Relaxed crystal structures

Y2MgH2 (I4/mmm), relaxed in r2SCAN:
{"group": "I4/mmm", "cell": {"a": 3.824, "c": 12.414}, "sites": [["Y", "4e", 0, 0, 0.343], ["Mg", "2a", 0, 0, 0], ["H", "4d", 0, 0.5, 0.25]]}

MgCo2P2 (I4/mmm), relaxed in r2SCAN:
{"group": "I4/mmm", "cell": {"a": 3.769, "c": 8.935}, "sites": [["Mg", "2a", 0, 0, 0], ["Co", "4d", 0, 0.5, 0.25], ["P", "4e", 0, 0, 0.3761]]}

Mg2RhH2 (I4/mmm), relaxed in r2SCAN:
{"group": "I4/mmm", "cell": {"a": 3.054, "c": 11.844}, "sites": [["Rh", "2a", 0, 0, 0], ["H", "4d", 0, 0.5, 0.25], ["Mg", "4e", 0, 0, 0.354]]}

MgNi2P2 (I4/mmm), relaxed in r2SCAN:
{"group": "I4/mmm", "cell": {"a": 3.816, "c": 8.997}, "sites": [["Mg", "2a", 0, 0, 0], ["Ni", "4d", 0, 0.5, 0.25], ["P", "4e", 0, 0, 0.3792]]}

CaMg2Pd2 (I4/mmm), relaxed in r2SCAN:
{"group": "I4/mmm", "cell": {"a": 4.199, "c": 11.826}, "sites": [["Ca", "2a", 0, 0, 0], ["Mg", "4d", 0, 0.5, 0.25], ["Pd", "4e", 0, 0, 0.3892]]}

SrMg2Pt2 (I4/mmm), relaxed in r2SCAN:
{"group": "I4/mmm", "cell": {"a": 4.27, "c": 11.834}, "sites": [["Sr", "2a", 0, 0, 0], ["Mg", "4d", 0, 0.5, 0.25], ["Pt", "4e", 0, 0, 0.388]]}

NaMg2Pt2 (I4/mmm), relaxed in r2SCAN:
{"group": "I4/mmm", "cell": {"a": 4.26, "c": 11.256}, "sites": [["Na", "2a", 0, 0, 0], ["Mg", "4d", 0, 0.5, 0.25], ["Pt", "4e", 0, 0, 0.3861]]}

SrMg2Ag2 (I4/mmm), relaxed in r2SCAN:
{"group": "I4/mmm", "cell": {"a": 4.443, "c": 12.604}, "sites": [["Sr", "2a", 0, 0, 0], ["Mg", "4d", 0, 0.5, 0.25], ["Ag", "4e", 0, 0, 0.389]]}

SrMg2Pd2 (P4/nmm), relaxed in r2SCAN:
{"group": "P4/nmm", "origin": 2, "cell": {"a": 4.564, "c": 10.672}, "sites": [["Sr", "2c", 0.25, 0.25, 0.2621], ["Mg", "2a", 0.75, 0.25, 0], ["Pd", "2c", 0.25, 0.25, 0.8674], ["Pd", "2b", 0.75, 0.25, 0.5], ["Mg", "2c", 0.25, 0.25, 0.618]]}

SrMg2Pd2 (Pnma), relaxed in r2SCAN:
{"group": "Pnma", "cell": {"a": 8.378, "b": 4.449, "c": 12.052}, "sites": [["Sr", "4c", 0.2078, 0.25, 0.3346], ["Mg", "4c", 0.1476, 0.25, 0.6355], ["Mg", "4c", 0.1029, 0.25, 0.0472], ["Pd", "4c", 0.4781, 0.25, 0.6623], ["Pd", "4c", 0.4083, 0.25, 0.0176]]}
